Relaxed structures from a DFT study of self-trapped holes (a peroxide at charge +2) in amorphous InGaZnO4 (cooled at 270 K/ps)

They can include metastable forms and reference structures, such as a clean host or a free molecule. Learned potentials proposed many of the starting structures, and made any amorphous part.

A periodic cell (24 Ga, 24 In, 96 O and 24 Zn atoms, charge +2), relaxed in r2SCAN:
168
Lattice="13.0541 0 0 0 13.0541 0 0 0 13.0541" pbc="T T T"
O 11.182 4.299 0.138
O 9.74 1.985 0.294
O 4.324 11.822 0.29
O 9.974 11.768 0.371
In 4.759 6.901 0.502
O 7.183 10.283 0.644
O 9.626 8.177 0.743
O 0.006 2.435 0.994
Zn 6.675 4.589 0.974
In 2.475 12.663 0.998
Zn 3.752 3.419 1.054
O 0.244 12.169 1.066
Ga 11.225 2.746 1.183
O 2.172 9.994 1.179
Zn 9.466 0.303 1.328
O 4.74 9.191 1.281
In 9.126 10.127 1.318
O 8.744 4.879 1.368
Ga 0.398 10.156 1.571
O 3.027 1.597 1.731
Zn 6.669 1.639 1.732
O 6.338 6.338 1.739
Zn 12.299 6.96 1.786
O 5.677 3.258 2.018
O 0.449 5.203 2.025
Zn 9.336 6.691 1.957
O 3.102 6.995 2.036
In 5.582 11.054 1.95
Ga 3.156 8.841 2.237
O 5.748 0.084 2.521
O 12.868 8.629 2.452
In 1.397 2.514 2.648
O 10.986 0.458 2.657
O 8.293 1.059 2.703
Ga 12.566 12.701 2.715
O 2.873 4.155 2.761
Ga 2.038 5.803 2.883
O 3.179 12.093 2.884
O 10.999 3.23 2.965
Zn 9.223 4.264 3.112
O 10.997 6.279 3.088
O 10.002 10.121 3.165
Zn 4.074 0.724 3.359
O 0.104 11.055 3.38
Ga 6.656 6.426 3.511
Zn 4.692 3.822 3.629
O 8.454 6.116 3.744
O 6.918 10.925 3.651
O 0.688 0.664 3.756
In 12.382 4.762 3.842
O 3.42 9.059 3.978
In 9.899 1.538 4.106
In 11.907 9.363 4.124
Zn 1.794 11.993 4.144
O 6.288 8.06 4.224
In 7.038 13.034 4.236
O 5.251 5.549 4.38
O 1.029 6.26 4.394
O 4.005 2.236 4.628
O 0.739 3.241 4.58
Ga 9.375 10.906 4.694
O 9.108 3.368 4.8
Ga 6.69 9.662 4.998
O 9.039 12.722 5.035
In 4.462 7.537 5.144
In 9.995 6.439 5.166
O 6.869 1.907 5.338
Zn 13.011 1.595 5.378
O 5.195 12.845 5.407
Zn 2.403 9.718 5.451
O 10.924 8.225 5.562
O 0.485 9.106 5.611
O 11.054 10.891 5.567
O 11.443 4.992 5.676
O 8.311 9.911 5.819
Ga 1.218 7.362 5.86
O 2.478 11.563 5.92
O 11.142 1.43 5.987
In 2.535 3.111 5.977
Ga 7.858 3.247 6.11
O 5.231 9.697 6.117
Ga 5.292 1.471 6.186
O 3.199 5.076 6.241
Zn 5.063 4.931 6.405
O 2.869 8.029 6.357
Zn 4.508 11.492 6.543
Zn 10.665 12.544 6.511
O 1.314 1.328 6.812
O 6.853 4.561 6.792
O 8.98 6.903 6.92
Zn 9.534 8.767 6.863
Zn 12.352 10.113 6.853
O 5.334 6.889 7.093
Zn 1.305 12.443 7.107
O 4.244 2.577 7.234
In 12.586 4.905 7.344
O 0.816 6.561 7.477
O 12.377 12.133 7.453
Ga 10.593 2.171 7.603
O 8.919 2.933 7.713
O 1.339 3.799 7.785
In 7.248 6.442 7.841
O 6.165 0.853 7.924
Zn 2.547 5.492 8.011
In 4.86 8.758 8.035
O 9.584 12.996 8.185
O 11.8 3.241 8.387
O 4.43 10.9 8.424
Ga 1.231 2.13 8.554
O 12.66 9.296 8.591
O 9.704 9.656 8.627
Zn 7.708 0.127 8.682
O 6.88 8.44 8.773
O 10.539 0.784 8.974
O 1.352 11.86 8.99
In 4.754 1.742 9.106
O 11.824 5.818 9.143
Zn 12.954 7.344 9.085
O 3.155 8.441 9.131
Ga 12.512 12.62 9.237
Ga 8.469 3.616 9.405
Ga 8.041 9.69 9.442
O 7.514 5.154 9.517
In 1.686 9.816 9.501
O 7.303 11.406 9.456
O 2.73 1.693 9.593
O 0.162 1.189 9.721
Ga 11.199 9.762 9.67
O 3.034 5.503 9.845
Ga 5.49 11.312 9.845
Ga 11.649 4.244 10.015
O 8.022 1.93 10.305
O 11.721 11.393 10.382
In 2.606 12.76 10.448
O 4.786 12.944 10.481
O 9.985 3.643 10.594
Zn 2.848 7.245 10.616
O 0.903 8.087 10.613
O 5.224 2.976 10.69
O 11.154 8.501 11.036
O 12.998 3.763 11.111
O 8.412 9.185 11.241
O 2.414 10.804 11.178
In 9.993 1.598 11.283
In 3.591 4.192 11.283
Zn 7.292 6.021 11.254
O 5.47 10.124 11.277
Ga 6.773 2.59 11.612
O 9.239 6.196 11.716
O 11.762 0.75 11.889
In 0.548 1.912 11.928
Ga 9.637 7.935 11.95
Ga 12.784 8.313 12.01
O 1.944 0.46 12.23
O 7.571 4.13 12.229
O 6.361 7.412 12.165
Ga 6.786 9.202 12.214
O 3.368 7.812 12.314
Zn 5.334 13.045 12.368
In 3.661 9.868 12.498
In 11.853 11.812 12.497
O 2.108 3.62 12.645
Ga 9.432 4.625 12.688
O 6.584 1.272 12.84
In 0.258 4.764 12.974
O 4.668 4.821 12.966
O 12.715 6.785 12.962
O 12.59 9.882 12.958

A periodic cell (24 Ga, 24 In, 96 O and 24 Zn atoms, charge +2), relaxed in HSE06:
168
Lattice="13.0541 0 0 0 13.0541 0 0 0 13.0541" pbc="T T T"
O 11.175 4.322 0.145
O 9.766 1.991 0.313
O 4.314 11.839 0.301
O 9.986 11.763 0.386
In 4.762 6.906 0.492
O 9.619 8.19 0.749
O 7.194 10.287 0.655
O 0.001 2.448 0.993
Zn 3.741 3.438 1.048
Zn 6.673 4.6 0.989
In 2.467 12.684 0.996
O 0.226 12.168 1.065
Ga 11.228 2.782 1.195
O 2.165 9.98 1.18
Zn 9.491 0.312 1.343
O 4.742 9.219 1.284
In 9.131 10.133 1.321
O 8.743 4.891 1.384
Ga 0.394 10.162 1.561
O 3.003 1.612 1.717
Zn 6.663 1.639 1.731
O 6.323 6.347 1.745
Zn 12.307 6.958 1.787
In 5.593 11.067 1.94
O 5.67 3.264 2.016
O 0.446 5.206 2.017
Zn 9.333 6.704 1.973
O 3.098 7.004 2.019
Ga 3.164 8.844 2.23
O 12.813 8.654 2.432
O 5.744 0.085 2.527
In 1.389 2.519 2.647
O 10.981 0.448 2.694
O 8.287 1.057 2.708
O 2.863 4.159 2.747
Ga 12.562 12.7 2.715
Ga 2.041 5.805 2.861
O 3.152 12.128 2.872
O 11.009 3.236 2.977
Zn 9.254 4.287 3.133
O 10.995 6.262 3.09
O 9.983 10.136 3.167
Zn 4.069 0.75 3.334
O 0.102 11.056 3.376
Ga 6.657 6.439 3.51
Zn 4.68 3.835 3.624
O 6.899 10.94 3.645
O 0.677 0.672 3.746
In 12.396 4.768 3.845
O 8.452 6.126 3.759
O 3.422 9.077 3.965
In 9.881 1.533 4.111
In 11.893 9.378 4.115
Zn 1.786 12.009 4.143
O 6.306 8.08 4.206
In 7.033 13.038 4.233
O 5.238 5.581 4.37
O 1.036 6.25 4.372
O 4.005 2.243 4.623
O 0.746 3.241 4.569
Ga 9.379 10.92 4.699
O 9.104 3.352 4.806
Ga 6.697 9.678 4.985
O 9.026 12.726 5.028
In 4.489 7.599 5.136
In 10.004 6.452 5.168
Zn 13.008 1.604 5.372
O 6.871 1.898 5.36
Zn 2.365 9.692 5.432
O 5.228 12.828 5.432
O 10.886 8.252 5.532
O 0.464 9.067 5.6
O 11.058 10.898 5.559
O 11.469 5.031 5.674
Ga 1.221 7.33 5.848
O 8.302 9.937 5.817
O 2.464 11.536 5.913
O 11.137 1.43 5.99
In 2.551 3.071 5.987
Ga 7.856 3.244 6.119
O 5.238 9.672 6.106
Ga 5.314 1.439 6.218
O 3.209 5.011 6.275
O 2.866 8 6.318
Zn 5.076 4.987 6.371
Zn 4.492 11.46 6.52
Zn 10.692 12.546 6.508
O 1.311 1.314 6.805
O 6.852 4.564 6.783
Zn 12.352 10.094 6.846
O 8.972 6.902 6.908
Zn 9.505 8.771 6.858
O 5.362 6.913 7.074
Zn 1.319 12.431 7.121
O 4.204 2.47 7.251
In 12.583 4.891 7.351
O 0.818 6.535 7.463
O 12.394 12.11 7.457
Ga 10.583 2.167 7.605
O 8.914 2.932 7.721
O 1.32 3.769 7.791
In 7.257 6.429 7.837
O 6.188 0.865 7.958
Zn 2.532 5.444 8.026
In 4.883 8.755 8.04
O 9.6 12.976 8.174
O 11.775 3.249 8.382
O 4.473 10.878 8.413
Zn 7.716 0.053 8.636
Ga 1.245 2.1 8.552
O 12.658 9.29 8.594
O 9.702 9.636 8.64
O 6.884 8.419 8.787
O 10.517 0.765 8.94
O 1.361 11.843 9.003
In 4.753 1.717 9.125
O 11.852 5.807 9.148
Zn 12.969 7.342 9.07
O 3.161 8.457 9.107
Ga 12.511 12.606 9.234
Ga 8.479 3.616 9.413
O 7.525 5.156 9.512
Ga 8.043 9.668 9.455
In 1.694 9.812 9.515
O 7.3 11.376 9.464
O 2.731 1.656 9.595
O 0.16 1.174 9.709
Ga 11.201 9.754 9.671
O 3.048 5.504 9.855
Ga 5.489 11.298 9.855
Ga 11.655 4.237 10.013
O 8.041 1.962 10.346
O 11.722 11.384 10.38
In 2.595 12.754 10.462
O 4.774 12.926 10.479
O 9.995 3.65 10.592
Zn 2.871 7.263 10.601
O 0.909 8.094 10.607
O 5.212 2.969 10.695
O 11.156 8.503 11.046
O 12.974 3.742 11.134
O 2.447 10.8 11.169
In 9.987 1.631 11.311
In 3.597 4.202 11.287
Zn 7.3 6.029 11.251
O 8.41 9.182 11.253
O 5.478 10.139 11.304
Ga 6.77 2.609 11.619
O 9.239 6.21 11.727
O 11.739 0.741 11.867
In 0.518 1.901 11.933
Ga 9.641 7.944 11.959
Ga 12.792 8.313 12.006
O 1.905 0.45 12.23
O 7.57 4.144 12.244
O 6.369 7.42 12.175
Ga 6.788 9.207 12.23
O 3.402 7.832 12.3
Zn 5.333 13.045 12.358
In 3.666 9.881 12.513
In 11.841 11.809 12.491
O 2.106 3.642 12.627
Ga 9.426 4.653 12.709
O 6.567 1.287 12.838
O 12.612 9.893 12.934
In 0.26 4.767 12.969
O 4.661 4.837 12.957
O 12.743 6.787 12.958

A periodic cell (24 Ga, 24 In, 96 O and 24 Zn atoms, charge +1, net moment 1 μB), relaxed in r2SCAN:
168
Lattice="13.0541 0 0 0 13.0541 0 0 0 13.0541" pbc="T T T"
O 11.211 4.326 0.185
O 9.79 1.977 0.313
O 4.343 11.831 0.27
In 4.707 6.821 0.425
O 9.986 11.774 0.459
O 7.188 10.298 0.655
O 9.651 8.213 0.781
Zn 3.763 3.418 1.03
Zn 6.733 4.596 1.002
In 2.507 12.65 1.011
O 13.041 2.345 1.073
O 0.27 12.199 1.058
Ga 11.236 2.773 1.228
O 4.747 9.21 1.245
O 2.198 10.028 1.173
Zn 9.484 0.326 1.388
O 8.797 4.884 1.375
In 9.101 10.141 1.389
Ga 0.43 10.167 1.562
O 3.057 1.601 1.749
Zn 6.671 1.675 1.728
O 6.297 6.331 1.706
Zn 12.335 6.963 1.75
In 5.564 11.078 1.925
O 5.698 3.306 2.039
O 0.44 5.208 1.982
Zn 9.393 6.687 1.959
O 3.097 6.993 1.975
Ga 3.178 8.837 2.197
O 12.943 8.611 2.426
O 5.764 0.113 2.499
O 11.007 0.48 2.702
O 8.307 1.146 2.71
In 1.424 2.501 2.672
O 2.882 4.154 2.732
Ga 12.594 12.733 2.712
Ga 2.047 5.794 2.824
O 3.217 12.087 2.888
O 10.988 3.277 2.999
Zn 9.169 4.245 3.139
O 11.042 6.387 3.123
O 10.014 10.091 3.227
O 0.101 11.053 3.343
Zn 4.1 0.726 3.378
Ga 6.654 6.451 3.472
Zn 4.684 3.853 3.632
O 6.926 10.946 3.591
O 8.459 6.136 3.731
O 0.719 0.656 3.786
In 12.401 4.777 3.829
O 3.359 9.049 3.951
In 11.93 9.345 4.053
Zn 1.818 12 4.141
In 9.931 1.558 4.171
O 6.33 8.104 4.157
In 7.049 13.052 4.203
O 5.234 5.606 4.361
O 1.066 6.195 4.353
O 4.021 2.26 4.625
O 0.75 3.239 4.589
O 9.073 3.375 4.829
Ga 9.463 10.936 4.765
Ga 6.706 9.71 4.944
O 9.033 12.726 4.939
In 4.499 7.643 5.122
In 10.015 6.496 5.15
O 5.163 12.817 5.342
Zn 13.038 1.609 5.433
O 6.884 1.864 5.415
Zn 2.318 9.686 5.443
O 0.462 8.952 5.526
O 11.459 5.07 5.647
O 10.887 8.333 5.632
O 11.166 10.918 5.595
Ga 1.27 7.249 5.838
O 8.297 9.983 5.831
O 2.404 11.53 5.907
O 11.188 1.453 5.997
In 2.542 3.065 6.002
O 5.222 9.675 6.033
Ga 5.278 1.407 6.2
Ga 7.849 3.241 6.168
O 3.18 5.03 6.284
O 2.868 8.008 6.348
Zn 5.043 5.004 6.362
Zn 4.431 11.466 6.496
Zn 10.927 12.539 6.551
O 6.801 4.556 6.797
Zn 12.132 9.611 6.774
O 1.355 1.316 6.863
O 8.956 6.899 6.884
Zn 9.366 8.77 6.92
O 5.37 6.925 7.055
Zn 1.193 12.397 7.163
O 4.191 2.448 7.261
In 12.518 4.799 7.346
O 0.77 6.49 7.444
O 9.366 0.215 7.521
Ga 10.428 1.95 7.729
O 8.913 3.042 7.766
O 1.282 3.772 7.797
In 7.247 6.409 7.846
O 12.379 12.284 7.761
O 6.087 0.706 7.904
Zn 2.486 5.432 8.04
In 4.93 8.766 8.032
O 4.66 10.852 8.347
Zn 7.702 12.945 8.346
O 11.724 3.117 8.39
Ga 1.306 2.125 8.615
O 12.644 9.238 8.565
O 9.711 9.697 8.642
O 6.96 8.432 8.746
O 1.923 11.722 8.765
In 4.774 1.692 9.131
O 11.823 5.748 9.141
Zn 12.959 7.279 9.08
O 3.252 8.441 9.174
O 10.53 0.898 9.369
Ga 8.458 3.656 9.467
O 7.527 5.213 9.549
Ga 8.059 9.69 9.494
In 1.752 9.808 9.485
O 7.36 11.421 9.492
Ga 12.099 12.918 9.472
Ga 11.237 9.789 9.658
O 0.497 0.963 9.828
O 2.79 2.042 9.784
Ga 5.519 11.357 9.847
O 2.936 5.457 9.87
Ga 11.627 4.157 9.991
O 8 2.042 10.377
In 2.46 12.785 10.433
O 11.732 11.369 10.453
O 4.698 12.938 10.461
O 5.268 3.022 10.62
Zn 2.873 7.203 10.607
O 0.912 8.079 10.57
O 9.962 3.733 10.705
O 11.163 8.521 11.03
O 12.96 3.679 11.105
In 3.458 3.972 11.17
In 9.969 1.62 11.308
Zn 7.297 6.064 11.281
O 8.402 9.196 11.284
O 5.475 10.146 11.264
O 2.261 10.818 11.258
Ga 6.749 2.671 11.63
O 11.816 0.709 11.823
O 9.237 6.254 11.767
In 0.582 1.891 12.031
Ga 9.664 7.983 11.985
Ga 12.811 8.342 11.977
O 6.32 7.434 12.155
Ga 6.758 9.216 12.246
Zn 5.241 0.081 12.339
O 2.101 0.54 12.272
O 7.56 4.199 12.271
O 3.34 7.837 12.298
In 3.642 9.893 12.46
In 11.841 11.799 12.542
O 2.024 3.587 12.668
Ga 9.47 4.644 12.656
O 6.488 1.351 12.848
In 0.246 4.791 12.913
O 4.563 4.758 12.86
O 12.719 6.804 12.918
O 12.585 9.871 12.982

A periodic cell (24 Ga, 24 In, 96 O and 24 Zn atoms, charge +1, net moment 1 μB), relaxed in HSE06:
168
Lattice="13.0541 0 0 0 13.0541 0 0 0 13.0541" pbc="T T T"
O 11.199 4.349 0.191
O 9.814 1.981 0.298
O 4.344 11.845 0.295
In 4.72 6.837 0.434
O 10.006 11.766 0.463
O 7.21 10.292 0.67
O 9.652 8.213 0.777
Zn 3.766 3.426 1.038
Zn 6.732 4.606 1.016
In 2.503 12.673 1.007
O 13.043 2.376 1.058
O 0.26 12.192 1.059
Ga 11.239 2.796 1.224
O 2.194 10.007 1.181
O 4.754 9.232 1.259
Zn 9.505 0.338 1.379
O 8.789 4.888 1.381
In 9.127 10.138 1.377
Ga 0.427 10.175 1.552
O 3.037 1.615 1.736
Zn 6.665 1.666 1.731
O 6.287 6.338 1.725
Zn 12.34 6.964 1.747
In 5.589 11.084 1.92
O 5.695 3.305 2.035
O 0.438 5.215 1.973
Zn 9.387 6.689 1.967
O 3.096 7 1.968
Ga 3.189 8.839 2.203
O 12.874 8.642 2.404
O 5.759 0.108 2.517
O 11.006 0.481 2.712
O 8.303 1.13 2.705
In 1.415 2.503 2.665
O 2.872 4.157 2.72
Ga 12.588 12.731 2.706
Ga 2.048 5.795 2.805
O 3.175 12.121 2.884
O 10.997 3.279 2.997
O 11.037 6.363 3.119
Zn 9.201 4.26 3.151
O 9.996 10.103 3.225
O 0.092 11.058 3.343
Zn 4.09 0.738 3.367
Ga 6.656 6.455 3.486
Zn 4.675 3.856 3.627
O 6.898 10.953 3.603
O 8.46 6.138 3.744
O 0.7 0.667 3.772
In 12.408 4.779 3.826
O 3.372 9.048 3.952
In 11.913 9.37 4.048
Zn 1.797 12.015 4.15
In 9.911 1.54 4.164
O 6.333 8.103 4.174
In 7.043 13.05 4.21
O 1.07 6.186 4.333
O 5.231 5.614 4.364
O 4.011 2.263 4.62
O 0.753 3.242 4.571
O 9.075 3.35 4.826
Ga 9.453 10.941 4.765
Ga 6.699 9.714 4.946
O 9.021 12.724 4.939
In 4.507 7.657 5.129
In 10.026 6.5 5.151
Zn 13.029 1.624 5.419
O 6.881 1.864 5.415
Zn 2.298 9.659 5.431
O 5.186 12.81 5.377
O 0.447 8.921 5.506
O 11.482 5.093 5.645
O 10.866 8.341 5.607
O 11.155 10.912 5.595
Ga 1.266 7.225 5.824
O 8.288 9.985 5.824
O 2.387 11.503 5.905
O 11.175 1.452 5.996
In 2.554 3.041 6.003
O 5.223 9.665 6.043
Ga 5.3 1.392 6.226
Ga 7.85 3.237 6.164
O 3.187 4.986 6.306
O 2.861 7.977 6.32
Zn 5.051 5.023 6.355
Zn 4.415 11.447 6.494
Zn 10.943 12.542 6.54
O 1.353 1.307 6.838
O 6.811 4.557 6.785
Zn 12.125 9.577 6.761
O 8.953 6.894 6.873
Zn 9.346 8.768 6.914
O 5.388 6.934 7.055
Zn 1.197 12.387 7.178
O 4.183 2.408 7.262
In 12.518 4.799 7.351
O 0.773 6.473 7.432
O 9.37 0.206 7.551
Ga 10.429 1.963 7.724
O 8.901 3.03 7.766
O 1.267 3.745 7.803
In 7.256 6.399 7.835
O 12.378 12.3 7.764
O 6.12 0.75 7.934
Zn 2.471 5.399 8.047
In 4.958 8.766 8.038
O 11.695 3.147 8.381
O 4.683 10.842 8.355
Zn 7.7 12.943 8.407
Ga 1.314 2.088 8.593
O 12.629 9.236 8.558
O 9.707 9.678 8.649
O 6.968 8.42 8.754
O 1.913 11.72 8.79
In 4.777 1.692 9.139
O 11.845 5.752 9.142
Zn 12.97 7.293 9.064
O 3.267 8.45 9.15
O 10.512 0.903 9.356
Ga 8.46 3.655 9.464
O 7.526 5.21 9.538
Ga 8.064 9.677 9.505
In 1.791 9.817 9.504
O 7.359 11.401 9.516
Ga 12.082 12.925 9.471
O 2.791 1.934 9.745
Ga 11.236 9.787 9.656
O 0.463 0.984 9.819
O 2.96 5.461 9.875
Ga 5.518 11.34 9.865
Ga 11.623 4.168 9.988
O 8.003 2.055 10.392
O 11.709 11.374 10.446
In 2.475 12.799 10.432
O 4.715 12.928 10.465
O 5.243 3.008 10.645
Zn 2.896 7.224 10.595
O 0.925 8.102 10.558
O 9.96 3.737 10.695
O 11.169 8.523 11.034
O 12.923 3.676 11.129
In 3.487 4.027 11.203
In 9.986 1.638 11.297
Zn 7.305 6.066 11.275
O 8.405 9.187 11.29
O 5.486 10.153 11.296
O 2.325 10.828 11.25
Ga 6.748 2.673 11.636
O 11.808 0.702 11.814
O 9.238 6.256 11.767
In 0.567 1.891 12.015
Ga 9.672 7.98 11.984
Ga 12.822 8.343 11.968
O 6.337 7.435 12.175
Zn 5.256 0.067 12.334
O 2.053 0.52 12.269
O 7.555 4.201 12.275
O 3.382 7.85 12.288
Ga 6.769 9.215 12.261
In 3.654 9.902 12.486
In 11.843 11.798 12.529
O 2.023 3.602 12.63
Ga 9.459 4.654 12.666
O 6.488 1.353 12.847
In 0.239 4.788 12.913
O 4.563 4.784 12.878
O 12.752 6.807 12.911
O 12.618 9.886 12.951
